Relaxed structures from a DFT study of these cases:
- the reaction BuPO3H2 → C4H10O3P* + H* (by C-H scission; BuPO3H2 = butylphosphonic acid) on bare Mo(110)
- the reaction BuPO3H2 → PC4H11O2* + O* (BuPO3H2 = butylphosphonic acid) on bare Mo(110)
- the reaction BuPO3H2 → O2P(OH)Bu* + H* (by O-H scission; BuPO3H2 = butylphosphonic acid) on bare Mo(110)
- butylphosphonic acid adsorbed on bare Mo(110)

They can include metastable forms and reference structures, such as a clean host or a free molecule. Learned potentials proposed many of the starting structures, and made any amorphous part.

A slab (Mo64), relaxed in r2SCAN+rVV10 with the first 32 atoms held:
64
Lattice="10.8912 0 0 -3.6304 10.2683 0 0 0 30" pbc="T T F"
Mo 0.908 1.284 6
Mo 3.63 1.284 6
Mo 6.353 1.284 6
Mo 9.076 1.284 6
Mo 0 3.851 6
Mo 2.723 3.851 6
Mo 5.446 3.851 6
Mo 8.168 3.851 6
Mo -0.908 6.418 6
Mo 1.815 6.418 6
Mo 4.538 6.418 6
Mo 7.261 6.418 6
Mo -1.815 8.985 6
Mo 0.908 8.985 6
Mo 3.63 8.985 6
Mo 6.353 8.985 6
Mo 0 0 8.223
Mo 2.723 0 8.223
Mo 5.446 0 8.223
Mo 8.168 0 8.223
Mo -0.908 2.567 8.223
Mo 1.815 2.567 8.223
Mo 4.538 2.567 8.223
Mo 7.261 2.567 8.223
Mo -1.815 5.134 8.223
Mo 0.908 5.134 8.223
Mo 3.63 5.134 8.223
Mo 6.353 5.134 8.223
Mo -2.723 7.701 8.223
Mo 0 7.701 8.223
Mo 2.723 7.701 8.223
Mo 5.446 7.701 8.223
Mo 0.908 1.283 10.455
Mo 3.631 1.283 10.455
Mo 6.354 1.284 10.455
Mo 9.076 1.283 10.455
Mo 0 3.851 10.455
Mo 2.722 3.851 10.455
Mo 5.445 3.85 10.455
Mo 8.169 3.851 10.454
Mo -0.908 6.419 10.454
Mo 1.814 6.419 10.455
Mo 4.538 6.417 10.455
Mo 7.261 6.417 10.456
Mo -1.815 8.985 10.456
Mo 0.907 8.985 10.454
Mo 3.63 8.985 10.455
Mo 6.353 8.984 10.454
Mo 0 -0.001 12.586
Mo 2.725 0 12.587
Mo 5.445 0 12.588
Mo 8.168 0.001 12.586
Mo 1.813 2.567 12.585
Mo 4.538 2.566 12.586
Mo 7.261 2.568 12.585
Mo 9.982 2.568 12.587
Mo -1.815 5.135 12.587
Mo 0.907 5.134 12.586
Mo 3.63 5.134 12.586
Mo 6.353 5.133 12.588
Mo -2.724 7.701 12.588
Mo 0.001 7.702 12.585
Mo 2.722 7.703 12.587
Mo 5.447 7.7 12.585

A slab (C4H11Mo64O3P), relaxed in r2SCAN+rVV10 with the first 32 atoms held:
83
Lattice="10.8912 0 0 -3.6304 10.2683 0 0 0 30" pbc="T T F"
Mo 0.908 1.284 6
Mo 3.63 1.284 6
Mo 6.353 1.284 6
Mo 9.076 1.284 6
Mo 0 3.851 6
Mo 2.723 3.851 6
Mo 5.446 3.851 6
Mo 8.168 3.851 6
Mo -0.908 6.418 6
Mo 1.815 6.418 6
Mo 4.538 6.418 6
Mo 7.261 6.418 6
Mo -1.815 8.985 6
Mo 0.908 8.985 6
Mo 3.63 8.985 6
Mo 6.353 8.985 6
Mo 0 0 8.223
Mo 2.723 0 8.223
Mo 5.446 0 8.223
Mo 8.168 0 8.223
Mo -0.908 2.567 8.223
Mo 1.815 2.567 8.223
Mo 4.538 2.567 8.223
Mo 7.261 2.567 8.223
Mo -1.815 5.134 8.223
Mo 0.908 5.134 8.223
Mo 3.63 5.134 8.223
Mo 6.353 5.134 8.223
Mo -2.723 7.701 8.223
Mo 0 7.701 8.223
Mo 2.723 7.701 8.223
Mo 5.446 7.701 8.223
Mo 6.349 1.286 10.438
Mo 5.45 3.846 10.441
Mo 8.172 3.851 10.449
Mo 0.909 8.976 10.448
Mo 0.909 1.285 10.455
Mo 3.628 1.284 10.453
Mo 9.079 1.284 10.453
Mo 0.001 3.854 10.455
Mo 2.724 3.851 10.461
Mo -0.91 6.419 10.453
Mo 1.807 6.422 10.455
Mo 4.532 6.422 10.461
Mo 7.257 6.423 10.451
Mo -1.815 8.983 10.456
Mo 3.63 8.975 10.462
Mo 6.365 8.981 10.452
Mo 8.178 0.057 12.54
Mo 3.623 5.091 12.549
Mo 5.455 0.004 12.586
Mo 4.549 2.547 12.587
Mo -0.893 2.565 12.592
Mo 1.793 2.555 12.589
Mo 7.246 2.578 12.595
Mo 0.895 5.136 12.587
Mo 6.369 5.116 12.575
Mo 9.073 5.138 12.589
Mo 5.463 7.646 12.634
Mo 0.026 7.7 12.593
Mo 8.139 7.708 12.599
Mo -3.624 10.264 12.603
Mo -0.905 10.262 12.591
Mo 2.701 7.764 12.655
O 4.093 7.592 14.417
H 3.301 10.019 14.98
H 4.238 5.229 15.162
H 6.356 8.667 15.198
H 4.101 2.793 15.629
P 4.314 8.268 15.77
O 3.556 9.63 15.869
O 5.846 8.459 16.023
H 2.812 4.863 16.125
C 3.908 4.886 16.156
C 4.456 3.489 16.395
H 5.549 3.484 16.362
H 2.646 7.201 16.994
C 3.731 7.272 17.118
C 4.374 5.88 17.217
H 5.464 5.972 17.188
H 4.141 3.1 17.366
H 3.911 7.859 18.024
H 4.125 5.478 18.204

A slab (C4H11Mo64O3P), relaxed in r2SCAN+rVV10 with the first 32 atoms held:
83
Lattice="10.8912 0 0 -3.6304 10.2683 0 0 0 30" pbc="T T F"
Mo 0.908 1.284 6
Mo 3.63 1.284 6
Mo 6.353 1.284 6
Mo 9.076 1.284 6
Mo 0 3.851 6
Mo 2.723 3.851 6
Mo 5.446 3.851 6
Mo 8.168 3.851 6
Mo -0.908 6.418 6
Mo 1.815 6.418 6
Mo 4.538 6.418 6
Mo 7.261 6.418 6
Mo -1.815 8.985 6
Mo 0.908 8.985 6
Mo 3.63 8.985 6
Mo 6.353 8.985 6
Mo 0 0 8.223
Mo 2.723 0 8.223
Mo 5.446 0 8.223
Mo 8.168 0 8.223
Mo -0.908 2.567 8.223
Mo 1.815 2.567 8.223
Mo 4.538 2.567 8.223
Mo 7.261 2.567 8.223
Mo -1.815 5.134 8.223
Mo 0.908 5.134 8.223
Mo 3.63 5.134 8.223
Mo 6.353 5.134 8.223
Mo -2.723 7.701 8.223
Mo 0 7.701 8.223
Mo 2.723 7.701 8.223
Mo 5.446 7.701 8.223
Mo 3.626 1.288 10.433
Mo 8.165 3.848 10.448
Mo -0.904 6.422 10.447
Mo 1.819 6.39 10.441
Mo 7.264 6.416 10.44
Mo -1.824 8.993 10.445
Mo 3.609 8.97 10.439
Mo 0.911 1.284 10.455
Mo 6.365 1.27 10.475
Mo 9.097 1.285 10.457
Mo 2.726 3.847 10.458
Mo 5.449 3.848 10.454
Mo 0.001 3.851 10.458
Mo 4.541 6.413 10.465
Mo 0.913 8.978 10.458
Mo 6.344 9.003 10.477
Mo 2.752 0.003 12.571
Mo 5.376 0.046 12.631
Mo -0.895 2.587 12.588
Mo 1.852 2.564 12.575
Mo 4.548 2.571 12.594
Mo 7.253 2.578 12.592
Mo 6.364 5.117 12.609
Mo 9.067 5.142 12.565
Mo 0.939 5.152 12.583
Mo 3.628 5.164 12.596
Mo 5.531 7.618 12.557
Mo -2.694 7.679 12.586
Mo -0.016 7.701 12.56
Mo 2.761 7.724 12.641
Mo -3.608 10.242 12.652
Mo 8.184 0.056 12.758
O 2.99 9.308 13.864
H -1.073 3.11 14.746
P 9.13 0.139 14.951
O 7.113 9.921 14.962
H 0.007 5.348 15.315
H 0.446 0.18 15.515
H 0.309 2.329 15.546
H 4.041 8.967 15.459
C -0.719 2.675 15.713
O 4.802 9.344 15.944
C 9.253 1.542 16.117
H 8.225 1.903 16.234
H 1.296 4.538 16.215
C 0.278 4.927 16.293
C -0.705 3.84 16.699
H 9.174 4.252 16.77
H 0.283 5.753 17.007
H 9.55 1.111 17.082
H -0.453 3.456 17.694

A slab (C4H11Mo64O3P), relaxed in r2SCAN+rVV10 with the first 32 atoms held:
83
Lattice="10.8912 0 0 -3.6304 10.2683 0 0 0 30" pbc="T T F"
Mo 0.908 1.284 6
Mo 3.63 1.284 6
Mo 6.353 1.284 6
Mo 9.076 1.284 6
Mo 0 3.851 6
Mo 2.723 3.851 6
Mo 5.446 3.851 6
Mo 8.168 3.851 6
Mo -0.908 6.418 6
Mo 1.815 6.418 6
Mo 4.538 6.418 6
Mo 7.261 6.418 6
Mo -1.815 8.985 6
Mo 0.908 8.985 6
Mo 3.63 8.985 6
Mo 6.353 8.985 6
Mo 0 0 8.223
Mo 2.723 0 8.223
Mo 5.446 0 8.223
Mo 8.168 0 8.223
Mo -0.908 2.567 8.223
Mo 1.815 2.567 8.223
Mo 4.538 2.567 8.223
Mo 7.261 2.567 8.223
Mo -1.815 5.134 8.223
Mo 0.908 5.134 8.223
Mo 3.63 5.134 8.223
Mo 6.353 5.134 8.223
Mo -2.723 7.701 8.223
Mo 0 7.701 8.223
Mo 2.723 7.701 8.223
Mo 5.446 7.701 8.223
Mo 9.078 1.281 10.448
Mo 8.174 3.847 10.443
Mo -0.003 3.854 10.44
Mo 1.819 6.421 10.441
Mo 0.908 1.281 10.453
Mo 3.637 1.273 10.454
Mo 6.346 1.285 10.454
Mo 2.73 3.848 10.456
Mo 5.44 3.847 10.464
Mo -0.909 6.419 10.456
Mo 4.532 6.424 10.452
Mo 7.262 6.415 10.465
Mo -1.815 8.984 10.46
Mo 0.908 8.985 10.456
Mo 3.629 8.987 10.45
Mo 6.353 8.984 10.455
Mo 1.779 2.547 12.549
Mo 5.435 0.018 12.594
Mo 4.587 2.566 12.639
Mo 7.291 2.554 12.58
Mo 9.972 2.577 12.592
Mo -1.797 5.127 12.596
Mo 0.919 5.125 12.591
Mo 3.567 5.15 12.624
Mo 6.4 5.147 12.551
Mo -2.726 7.72 12.595
Mo 0.008 7.695 12.589
Mo 2.735 7.676 12.596
Mo 5.436 7.711 12.592
Mo -0.907 10.265 12.597
Mo 4.531 10.264 12.588
Mo 7.265 10.252 12.591
O 4.331 4.017 14.383
H 1.749 3.826 15.152
H 3.66 6.364 15.243
H 8.701 4.211 15.614
H 6.478 5.392 15.631
H 6.451 2.937 15.814
P 3.764 4.28 15.778
O 2.322 3.695 15.954
O 3.777 5.819 16.063
H 8.82 5.847 16.261
C 8.393 4.859 16.442
C 6.876 4.919 16.54
C 6.265 3.533 16.716
C 4.761 3.51 17.031
H 4.398 2.482 17.119
H 8.835 4.458 17.358
H 6.574 5.568 17.37
H 6.773 3.014 17.535
H 4.54 4.018 17.974

A slab (C4H11Mo64O3P), relaxed in r2SCAN+rVV10 with the first 32 atoms held:
83
Lattice="10.8912 0 0 -3.6304 10.2683 0 0 0 30" pbc="T T F"
Mo 0.908 1.284 6
Mo 3.63 1.284 6
Mo 6.353 1.284 6
Mo 9.076 1.284 6
Mo 0 3.851 6
Mo 2.723 3.851 6
Mo 5.446 3.851 6
Mo 8.168 3.851 6
Mo -0.908 6.418 6
Mo 1.815 6.418 6
Mo 4.538 6.418 6
Mo 7.261 6.418 6
Mo -1.815 8.985 6
Mo 0.908 8.985 6
Mo 3.63 8.985 6
Mo 6.353 8.985 6
Mo 0 0 8.223
Mo 2.723 0 8.223
Mo 5.446 0 8.223
Mo 8.168 0 8.223
Mo -0.908 2.567 8.223
Mo 1.815 2.567 8.223
Mo 4.538 2.567 8.223
Mo 7.261 2.567 8.223
Mo -1.815 5.134 8.223
Mo 0.908 5.134 8.223
Mo 3.63 5.134 8.223
Mo 6.353 5.134 8.223
Mo -2.723 7.701 8.223
Mo 0 7.701 8.223
Mo 2.723 7.701 8.223
Mo 5.446 7.701 8.223
Mo 0.887 1.265 10.432
Mo 6.349 1.289 10.438
Mo 8.167 3.854 10.42
Mo -0.907 6.416 10.449
Mo 1.826 6.418 10.448
Mo 0.913 8.986 10.445
Mo 6.352 8.963 10.444
Mo 3.614 1.289 10.475
Mo 9.082 1.279 10.454
Mo 0.012 3.835 10.459
Mo 2.743 3.855 10.464
Mo 5.443 3.856 10.467
Mo 4.532 6.424 10.459
Mo 7.264 6.419 10.466
Mo -1.811 8.979 10.465
Mo 3.635 8.985 10.452
Mo 6.412 5.151 12.55
Mo 5.454 0.02 12.582
Mo 8.145 -0.001 12.565
Mo 4.62 2.585 12.62
Mo 7.314 2.558 12.583
Mo 9.897 2.637 12.607
Mo -1.781 5.127 12.588
Mo 0.915 5.15 12.579
Mo 0.02 7.682 12.592
Mo 2.748 7.665 12.6
Mo 5.445 7.715 12.589
Mo -2.728 7.761 12.595
Mo -3.583 10.243 12.611
Mo -0.811 10.215 12.599
Mo 1.81 2.558 12.722
Mo 3.582 5.14 12.662
O 0.221 1.639 14.017
O 4.215 3.914 14.38
P 2.915 3.078 14.812
H 2.512 0.202 15.005
H 0.146 1.703 14.975
H 1.54 4.604 15.497
H 4.586 1.586 15.575
H -1.14 8.048 15.71
O 2.085 3.926 15.927
C 2.759 0.546 16.032
C 3.586 1.822 15.957
H 0.808 9.511 16.25
H 1.79 0.737 16.51
C -0.965 8.387 16.737
C -0.156 9.675 16.745
H 3.699 2.282 16.943
H -1.941 8.525 17.209
H -0.446 7.586 17.265
H 0.068 9.98 17.773

A slab (C4H11Mo64O3P), relaxed in r2SCAN+rVV10 with the first 32 atoms held:
83
Lattice="10.8912 0 0 -3.6304 10.2683 0 0 0 30" pbc="T T F"
Mo 0.908 1.284 6
Mo 3.63 1.284 6
Mo 6.353 1.284 6
Mo 9.076 1.284 6
Mo 0 3.851 6
Mo 2.723 3.851 6
Mo 5.446 3.851 6
Mo 8.168 3.851 6
Mo -0.908 6.418 6
Mo 1.815 6.418 6
Mo 4.538 6.418 6
Mo 7.261 6.418 6
Mo -1.815 8.985 6
Mo 0.908 8.985 6
Mo 3.63 8.985 6
Mo 6.353 8.985 6
Mo 0 0 8.223
Mo 2.723 0 8.223
Mo 5.446 0 8.223
Mo 8.168 0 8.223
Mo -0.908 2.567 8.223
Mo 1.815 2.567 8.223
Mo 4.538 2.567 8.223
Mo 7.261 2.567 8.223
Mo -1.815 5.134 8.223
Mo 0.908 5.134 8.223
Mo 3.63 5.134 8.223
Mo 6.353 5.134 8.223
Mo -2.723 7.701 8.223
Mo 0 7.701 8.223
Mo 2.723 7.701 8.223
Mo 5.446 7.701 8.223
Mo 6.35 1.283 10.448
Mo 8.172 3.848 10.446
Mo -0.907 6.42 10.446
Mo 7.265 6.419 10.448
Mo 0.901 8.989 10.436
Mo 0.907 1.283 10.46
Mo 3.629 1.284 10.456
Mo 9.077 1.284 10.451
Mo 0.001 3.849 10.452
Mo 2.726 3.841 10.454
Mo 5.445 3.847 10.452
Mo 1.818 6.415 10.455
Mo 4.54 6.416 10.462
Mo -1.816 8.985 10.457
Mo 3.633 8.983 10.455
Mo 6.362 8.986 10.454
Mo 8.165 0.017 12.575
Mo 10.884 0.004 12.596
Mo -0.892 2.556 12.588
Mo 1.812 2.572 12.597
Mo 4.538 2.587 12.595
Mo 7.256 2.563 12.598
Mo -1.815 5.141 12.596
Mo 0.891 5.132 12.574
Mo 3.674 5.116 12.61
Mo 6.416 5.09 12.58
Mo 0.024 7.688 12.602
Mo 2.652 7.75 12.598
Mo 5.477 7.668 12.603
Mo 8.153 7.695 12.59
Mo -0.898 10.261 12.582
Mo 1.833 10.253 12.602
O 3.858 6.877 14.231
H 3.281 9.252 15.122
H 1.438 6.642 15.192
H 6.252 6.749 15.45
P 3.454 7.186 15.69
H -2.204 6.355 15.901
O 3.518 8.725 15.936
O 2.038 6.601 15.985
C 6.038 6.869 16.521
H 4.48 5.347 16.659
H 6.147 7.935 16.737
C 4.597 6.426 16.807
C 8.485 6.492 16.968
H 6.935 4.998 17.07
H -2.249 7.549 17.198
C 7.064 6.06 17.305
H -1.67 5.911 17.524
H 4.29 6.653 17.832
H 6.876 6.169 18.379

A slab (C4H11Mo64O3P), relaxed in r2SCAN+rVV10 with the first 32 atoms held:
83
Lattice="10.8912 0 0 -3.6304 10.2683 0 0 0 30" pbc="T T F"
Mo 0.908 1.284 6
Mo 3.63 1.284 6
Mo 6.353 1.284 6
Mo 9.076 1.284 6
Mo 0 3.851 6
Mo 2.723 3.851 6
Mo 5.446 3.851 6
Mo 8.168 3.851 6
Mo -0.908 6.418 6
Mo 1.815 6.418 6
Mo 4.538 6.418 6
Mo 7.261 6.418 6
Mo -1.815 8.985 6
Mo 0.908 8.985 6
Mo 3.63 8.985 6
Mo 6.353 8.985 6
Mo 0 0 8.223
Mo 2.723 0 8.223
Mo 5.446 0 8.223
Mo 8.168 0 8.223
Mo -0.908 2.567 8.223
Mo 1.815 2.567 8.223
Mo 4.538 2.567 8.223
Mo 7.261 2.567 8.223
Mo -1.815 5.134 8.223
Mo 0.908 5.134 8.223
Mo 3.63 5.134 8.223
Mo 6.353 5.134 8.223
Mo -2.723 7.701 8.223
Mo 0 7.701 8.223
Mo 2.723 7.701 8.223
Mo 5.446 7.701 8.223
Mo 5.437 3.848 10.445
Mo -0.914 6.421 10.44
Mo 7.265 6.413 10.439
Mo 0.91 1.286 10.458
Mo 3.634 1.281 10.454
Mo 6.352 1.283 10.456
Mo 9.076 1.285 10.455
Mo 2.729 3.844 10.454
Mo 8.17 3.847 10.451
Mo -0.001 3.852 10.46
Mo 1.821 6.417 10.459
Mo 4.529 6.415 10.463
Mo -1.815 8.988 10.451
Mo 0.914 8.983 10.45
Mo 3.624 8.995 10.452
Mo 6.353 8.988 10.453
Mo 0.865 5.114 12.541
Mo 5.493 7.728 12.545
Mo 8.163 0.004 12.603
Mo 10.882 0.013 12.593
Mo 9.98 2.545 12.595
Mo 1.818 2.556 12.588
Mo 4.528 2.589 12.591
Mo 7.255 2.568 12.589
Mo 3.692 5.132 12.646
Mo 6.353 5.143 12.582
Mo 9.057 5.14 12.589
Mo -2.71 7.69 12.596
Mo -0.023 7.704 12.58
Mo 2.666 7.701 12.635
Mo 1.83 10.242 12.6
Mo -0.901 10.265 12.588
O 3.02 6.362 14.408
H 5.578 6.376 14.942
H 3.342 8.803 15.365
H 2.533 4.082 15.631
O 5.139 6.448 15.843
P 3.601 6.706 15.781
H 1.743 1.76 16.136
O 3.277 8.195 16.139
H 3.968 3.896 16.618
C 2.921 4.215 16.647
C 2.843 5.7 17.028
H 3.19 1.491 17.103
C 2.165 1.867 17.14
H 1.802 6.032 17.1
C 2.128 3.321 17.591
H 1.09 3.67 17.626
H 1.593 1.225 17.811
H 3.326 5.905 17.988
H 2.523 3.414 18.608

A slab (C4H11Mo64O3P), relaxed in r2SCAN+rVV10 with the first 32 atoms held:
83
Lattice="10.8912 0 0 -3.6304 10.2683 0 0 0 30" pbc="T T F"
Mo 0.908 1.284 6
Mo 3.63 1.284 6
Mo 6.353 1.284 6
Mo 9.076 1.284 6
Mo 0 3.851 6
Mo 2.723 3.851 6
Mo 5.446 3.851 6
Mo 8.168 3.851 6
Mo -0.908 6.418 6
Mo 1.815 6.418 6
Mo 4.538 6.418 6
Mo 7.261 6.418 6
Mo -1.815 8.985 6
Mo 0.908 8.985 6
Mo 3.63 8.985 6
Mo 6.353 8.985 6
Mo 0 0 8.223
Mo 2.723 0 8.223
Mo 5.446 0 8.223
Mo 8.168 0 8.223
Mo -0.908 2.567 8.223
Mo 1.815 2.567 8.223
Mo 4.538 2.567 8.223
Mo 7.261 2.567 8.223
Mo -1.815 5.134 8.223
Mo 0.908 5.134 8.223
Mo 3.63 5.134 8.223
Mo 6.353 5.134 8.223
Mo -2.723 7.701 8.223
Mo 0 7.701 8.223
Mo 2.723 7.701 8.223
Mo 5.446 7.701 8.223
Mo 9.093 1.298 10.435
Mo 5.448 3.85 10.432
Mo 1.8 6.403 10.43
Mo 0.913 1.283 10.454
Mo 3.64 1.277 10.452
Mo 6.35 1.277 10.459
Mo 2.725 3.846 10.453
Mo 0.002 3.853 10.458
Mo 8.169 3.855 10.456
Mo -0.911 6.423 10.459
Mo 4.54 6.421 10.454
Mo 7.246 6.432 10.453
Mo -1.817 8.987 10.459
Mo 0.909 8.984 10.463
Mo 3.628 8.982 10.469
Mo 6.346 8.984 10.461
Mo 3.633 5.065 12.544
Mo 8.215 0.049 12.573
Mo 10.843 0.036 12.594
Mo 1.801 2.541 12.588
Mo 4.558 2.546 12.583
Mo -0.896 2.58 12.595
Mo 7.257 2.634 12.554
Mo -1.798 5.139 12.586
Mo 0.886 5.122 12.582
Mo 6.334 5.155 12.582
Mo 0.035 7.674 12.603
Mo 2.673 7.664 12.557
Mo 8.118 7.744 12.617
Mo -0.889 10.254 12.618
Mo 5.452 0.052 12.675
Mo 5.45 7.645 12.679
H -1.277 8.589 13.701
O 3.971 7.754 14.391
O 3.272 10.183 14.421
P 3.695 8.98 15.288
H 2.485 6.074 15.396
H 5.759 9.485 15.509
H 1.498 8.688 16.036
O 4.996 9.332 16.101
H 0.978 6.276 16.257
C 2.049 6.091 16.401
H 1.825 3.939 16.462
C 2.474 8.613 16.528
C 2.262 4.739 17.063
H 3.328 4.524 17.175
C 2.651 7.241 17.202
H 2.536 9.435 17.248
H 3.712 7.049 17.391
H 1.806 4.704 18.056
H 2.17 7.285 18.184

A slab (C4H11Mo64O3P), relaxed in r2SCAN+rVV10 with the first 32 atoms held:
83
Lattice="10.8912 0 0 -3.6304 10.2683 0 0 0 30" pbc="T T F"
Mo 0.908 1.284 6
Mo 3.63 1.284 6
Mo 6.353 1.284 6
Mo 9.076 1.284 6
Mo 0 3.851 6
Mo 2.723 3.851 6
Mo 5.446 3.851 6
Mo 8.168 3.851 6
Mo -0.908 6.418 6
Mo 1.815 6.418 6
Mo 4.538 6.418 6
Mo 7.261 6.418 6
Mo -1.815 8.985 6
Mo 0.908 8.985 6
Mo 3.63 8.985 6
Mo 6.353 8.985 6
Mo 0 0 8.223
Mo 2.723 0 8.223
Mo 5.446 0 8.223
Mo 8.168 0 8.223
Mo -0.908 2.567 8.223
Mo 1.815 2.567 8.223
Mo 4.538 2.567 8.223
Mo 7.261 2.567 8.223
Mo -1.815 5.134 8.223
Mo 0.908 5.134 8.223
Mo 3.63 5.134 8.223
Mo 6.353 5.134 8.223
Mo -2.723 7.701 8.223
Mo 0 7.701 8.223
Mo 2.723 7.701 8.223
Mo 5.446 7.701 8.223
Mo 9.063 1.271 10.44
Mo 1.828 6.433 10.435
Mo -1.817 8.986 10.434
Mo 0.91 1.286 10.454
Mo 3.619 1.295 10.462
Mo 6.348 1.285 10.455
Mo 5.446 3.848 10.458
Mo 8.173 3.849 10.459
Mo 0.006 3.852 10.46
Mo 2.729 3.851 10.455
Mo -0.909 6.412 10.454
Mo 4.543 6.417 10.457
Mo 7.277 6.401 10.454
Mo 0.906 8.987 10.455
Mo 3.631 8.985 10.457
Mo 6.354 8.977 10.45
Mo -0.005 7.762 12.549
Mo 2.722 0.015 12.568
Mo 5.462 0.016 12.595
Mo 7.293 2.539 12.589
Mo 9.968 2.529 12.569
Mo 4.527 2.58 12.618
Mo 0.948 5.142 12.568
Mo 3.601 5.146 12.602
Mo 6.396 5.098 12.617
Mo -2.709 7.678 12.575
Mo 2.738 7.708 12.587
Mo 5.426 7.686 12.576
Mo 7.275 10.199 12.563
Mo 4.515 10.26 12.584
Mo 1.738 2.549 12.726
Mo -1.815 5.182 12.677
H 4.895 4.244 13.713
O -0.324 5.183 14.414
H -0.735 2.304 14.607
C 0.371 2.575 14.667
H 7.256 10.04 14.818
H 2.002 1.259 15.258
H 2.318 4.708 15.29
P 0.275 4.167 15.398
C 1.002 1.531 15.626
C 0.17 0.267 15.8
H 9.058 1.125 15.896
O 1.646 4.631 16
H -2.866 9.802 16.351
C 9.718 0.476 16.478
H 1.164 1.974 16.617
H 9.363 4.125 16.564
H 5.565 9.793 16.596
O -0.581 4.193 16.734
H 9.849 0.92 17.468

A slab (C4H11Mo64O3P), relaxed in r2SCAN+rVV10 with the first 32 atoms held:
83
Lattice="10.8912 0 0 -3.6304 10.2683 0 0 0 30" pbc="T T F"
Mo 0.908 1.284 6
Mo 3.63 1.284 6
Mo 6.353 1.284 6
Mo 9.076 1.284 6
Mo 0 3.851 6
Mo 2.723 3.851 6
Mo 5.446 3.851 6
Mo 8.168 3.851 6
Mo -0.908 6.418 6
Mo 1.815 6.418 6
Mo 4.538 6.418 6
Mo 7.261 6.418 6
Mo -1.815 8.985 6
Mo 0.908 8.985 6
Mo 3.63 8.985 6
Mo 6.353 8.985 6
Mo 0 0 8.223
Mo 2.723 0 8.223
Mo 5.446 0 8.223
Mo 8.168 0 8.223
Mo -0.908 2.567 8.223
Mo 1.815 2.567 8.223
Mo 4.538 2.567 8.223
Mo 7.261 2.567 8.223
Mo -1.815 5.134 8.223
Mo 0.908 5.134 8.223
Mo 3.63 5.134 8.223
Mo 6.353 5.134 8.223
Mo -2.723 7.701 8.223
Mo 0 7.701 8.223
Mo 2.723 7.701 8.223
Mo 5.446 7.701 8.223
Mo 6.348 1.287 10.438
Mo 5.451 3.845 10.441
Mo 8.173 3.851 10.448
Mo 0.908 8.976 10.447
Mo 0.909 1.286 10.457
Mo 3.628 1.284 10.453
Mo 9.079 1.285 10.453
Mo 0.001 3.855 10.456
Mo 2.725 3.85 10.46
Mo -0.91 6.419 10.454
Mo 1.807 6.421 10.456
Mo 4.532 6.422 10.461
Mo 7.257 6.422 10.451
Mo -1.815 8.983 10.457
Mo 3.629 8.975 10.462
Mo 6.365 8.98 10.453
Mo 8.178 0.057 12.54
Mo 3.624 5.09 12.549
Mo 5.456 0.002 12.586
Mo 4.549 2.546 12.588
Mo -0.894 2.565 12.593
Mo 1.791 2.554 12.588
Mo 7.245 2.577 12.596
Mo 0.895 5.134 12.586
Mo 6.369 5.115 12.574
Mo 9.072 5.138 12.589
Mo 5.463 7.646 12.632
Mo 0.026 7.699 12.593
Mo 8.139 7.708 12.6
Mo -3.625 10.264 12.603
Mo -0.904 10.261 12.591
Mo 2.701 7.764 12.655
O 4.093 7.6 14.419
H 3.294 10.03 15.012
H 4.113 5.228 15.137
H 6.349 8.705 15.158
H 4.029 2.788 15.603
P 4.323 8.276 15.77
O 3.532 9.617 15.893
O 5.854 8.504 15.995
H 5.537 3.481 16.202
H 2.785 4.852 16.225
C 3.878 4.877 16.156
C 4.452 3.482 16.336
H 5.523 5.957 17.049
H 2.703 7.194 17.054
C 3.793 7.263 17.128
C 4.439 5.869 17.172
H 4.23 3.087 17.331
H 4.017 7.835 18.033
H 4.277 5.467 18.176

A slab (C4H11Mo64O3P), relaxed in r2SCAN+rVV10 with the first 32 atoms held:
83
Lattice="10.8912 0 0 -3.6304 10.2683 0 0 0 30" pbc="T T F"
Mo 0.908 1.284 6
Mo 3.63 1.284 6
Mo 6.353 1.284 6
Mo 9.076 1.284 6
Mo 0 3.851 6
Mo 2.723 3.851 6
Mo 5.446 3.851 6
Mo 8.168 3.851 6
Mo -0.908 6.418 6
Mo 1.815 6.418 6
Mo 4.538 6.418 6
Mo 7.261 6.418 6
Mo -1.815 8.985 6
Mo 0.908 8.985 6
Mo 3.63 8.985 6
Mo 6.353 8.985 6
Mo 0 0 8.223
Mo 2.723 0 8.223
Mo 5.446 0 8.223
Mo 8.168 0 8.223
Mo -0.908 2.567 8.223
Mo 1.815 2.567 8.223
Mo 4.538 2.567 8.223
Mo 7.261 2.567 8.223
Mo -1.815 5.134 8.223
Mo 0.908 5.134 8.223
Mo 3.63 5.134 8.223
Mo 6.353 5.134 8.223
Mo -2.723 7.701 8.223
Mo 0 7.701 8.223
Mo 2.723 7.701 8.223
Mo 5.446 7.701 8.223
Mo 8.179 3.85 10.437
Mo 2.712 3.853 10.441
Mo 7.265 6.408 10.444
Mo 0.913 8.975 10.442
Mo 3.601 8.965 10.431
Mo 0.91 1.284 10.456
Mo 3.642 1.278 10.464
Mo 6.365 1.276 10.477
Mo 9.096 1.297 10.455
Mo 5.451 3.846 10.463
Mo 0 3.854 10.461
Mo -0.906 6.418 10.457
Mo 1.813 6.411 10.466
Mo 4.543 6.413 10.452
Mo -1.815 8.994 10.454
Mo 6.356 8.995 10.453
Mo 1.833 2.571 12.581
Mo 4.455 2.627 12.622
Mo 9.947 2.57 12.585
Mo 0.923 5.138 12.586
Mo 3.647 5.132 12.598
Mo 6.362 5.139 12.581
Mo 9.071 5.134 12.588
Mo -2.704 7.67 12.562
Mo 0.02 7.716 12.595
Mo 2.708 7.731 12.581
Mo 5.462 7.659 12.572
Mo 4.628 10.195 12.621
Mo -0.893 10.262 12.564
Mo 5.482 0.01 12.684
Mo 7.238 2.551 12.654
Mo -3.58 10.232 12.686
O 5.804 1.682 13.816
H 9.16 2.804 14.727
P 5.356 10.112 14.88
O 7.059 10.12 14.99
H -1.437 5.265 15.31
H 4.628 8.13 15.345
H 7.388 9.26 15.29
H -0.391 2.33 15.801
C 9.418 2.481 15.77
O 5.042 8.847 15.856
C 8.685 1.187 16.077
H 7.6 1.343 16.082
H -0.084 4.816 16.346
C -1.171 4.932 16.323
H 7.925 3.776 16.606
C 9.009 3.637 16.675
H -1.444 5.742 17.003
H 8.975 0.8 17.06
H 9.222 3.362 17.714
